Relaxed structures: P2/c InNbO4(010) on R-3c Al2O3(01-12)

1 cell of InNbO4(010) on 1 of Al2O3(01-12), with [100] along [2-1-10]; the film is strained by −0.2% and −2.5% in the plane and +1.7% along its normal. The learned potential PET-MAD placed the film on the substrate, for up to three pairs of terminations. DFT then relaxed up to 6 Å on each side of the interface, with the rest of the substrate held and the rest of the film rigid, and the same atoms of each slab alone.

The interface (20 Al, 8 In, 8 Nb and 62 O atoms), relaxed in r2SCAN+rVV10:
98
Lattice="4.7491 0 0 0 5.1145 0 0 0 53.76" pbc="T T F"
O 3.141 1.017 7.095
O 3.983 3.575 7.097
Al 4.614 0.123 7.504
Al 2.51 2.68 7.504
O 0.93 1.597 8.01
O 1.445 4.154 8.01
Al 2.357 0.474 8.785
Al 0.019 3.032 8.786
O 3.11 2.291 9.235
O 4.014 4.849 9.235
O 1.638 0.562 10.511
O 0.736 3.118 10.512
Al 2.376 2.348 10.897
Al 4.748 4.905 10.898
O 3.829 1.233 11.605
O 3.295 3.791 11.605
Al 2.375 0.119 12.313
Al 0 2.676 12.313
O 1.647 1.909 12.668
O 0.727 4.466 12.668
O 3.102 0.206 14.014
O 4.022 2.763 14.014
Al 2.375 1.996 14.369
Al 0 4.553 14.369
O 0.92 0.881 15.077
O 1.454 3.438 15.077
Al 0 2.323 15.785
Al 2.375 4.881 15.785
O 3.102 1.556 16.14
O 4.022 4.114 16.14
O 0.727 2.411 17.486
O 1.647 4.968 17.486
Al 2.375 1.643 17.841
Al 0 4.201 17.841
O 3.83 0.529 18.546
O 3.295 3.084 18.548
Al 2.373 4.528 19.246
Al 0 1.971 19.267
O 1.644 1.199 19.624
O 0.729 3.762 19.626
O 3.1 4.607 20.93
O 4.024 2.044 20.965
Al 2.385 1.258 21.332
Al 0.005 3.876 21.327
O 1.474 2.696 22.044
O 0.956 0.168 22.092
Al 4.734 1.704 22.744
Al 2.403 4.132 22.685
O 4.07 3.445 23.041
O 3.166 0.77 23.107
O 2.111 3.704 24.53
O 0.44 1.499 24.552
In 3.839 4.973 24.933
Nb 1.422 2.506 25.801
O 2.544 0.972 26.258
O 0.249 4.033 26.363
O 0.377 1.552 27.387
O 2.471 3.489 27.379
Nb 1.435 5.086 27.858
In 3.816 2.549 28.696
O 2.655 0.763 29.051
O 0.234 4.315 29.087
O 0.216 1.763 30.437
O 2.659 3.326 30.44
In 3.812 5.102 30.785
Nb 1.436 2.544 31.639
O 2.475 0.937 32.093
O 0.398 4.153 32.095
O 0.396 1.595 33.266
O 2.474 3.495 33.268
Nb 1.435 5.102 33.722
In 3.81 2.545 34.578
O 2.659 0.767 34.923
O 0.215 4.321 34.923
O 0.216 1.763 36.318
O 2.659 3.326 36.321
In 3.812 5.102 36.665
Nb 1.436 2.544 37.52
O 2.475 0.937 37.974
O 0.398 4.153 37.976
O 0.396 1.595 39.147
O 2.474 3.495 39.148
Nb 1.435 5.102 39.603
In 3.81 2.545 40.459
O 2.659 0.767 40.803
O 0.215 4.321 40.804
O 0.211 1.759 42.175
O 2.664 3.328 42.178
In 3.811 5.102 42.557
Nb 1.436 2.544 43.353
O 2.484 0.969 43.853
O 0.389 4.123 43.855
O 0.381 1.532 44.982
O 2.488 3.558 44.985
Nb 1.429 5.099 45.557
In 3.807 2.54 46.14
O 2.562 0.966 46.679
O 0.299 4.118 46.68

The strained slab of P2/c InNbO4(010) alone (8 In, 8 Nb and 32 O atoms), relaxed in r2SCAN+rVV10:
48
Lattice="4.7491 0 0 0 5.1145 0 0 0 35.84" pbc="T T F"
O 0.264 1.599 6.861
O 2.529 3.546 6.86
In 3.771 0.015 7.386
Nb 1.396 2.573 7.984
O 2.461 1.03 8.56
O 0.335 4.118 8.56
O 0.351 1.596 9.68
O 2.446 3.553 9.68
Nb 1.399 0.017 10.178
In 3.773 2.575 10.983
O 2.622 0.802 11.361
O 0.177 4.346 11.362
O 0.179 1.793 12.736
O 2.622 3.356 12.739
In 3.775 0.017 13.083
Nb 1.398 2.574 13.938
O 2.438 0.967 14.392
O 0.361 4.183 14.394
O 0.359 1.625 15.565
O 2.437 3.525 15.566
Nb 1.398 0.018 16.021
In 3.773 2.575 16.876
O 2.622 0.797 17.221
O 0.178 4.351 17.222
O 0.179 1.793 18.616
O 2.622 3.356 18.619
In 3.775 0.017 18.964
Nb 1.398 2.574 19.818
O 2.438 0.967 20.273
O 0.361 4.183 20.275
O 0.359 1.625 21.445
O 2.437 3.525 21.447
Nb 1.398 0.018 21.901
In 3.773 2.575 22.757
O 2.622 0.797 23.102
O 0.178 4.351 23.103
O 0.174 1.79 24.474
O 2.627 3.358 24.477
In 3.774 0.018 24.856
Nb 1.399 2.574 25.652
O 2.447 0.999 26.151
O 0.352 4.154 26.153
O 0.344 1.562 27.281
O 2.451 3.588 27.284
Nb 1.392 0.014 27.855
In 3.77 2.57 28.438
O 2.525 0.996 28.977
O 0.262 4.149 28.979
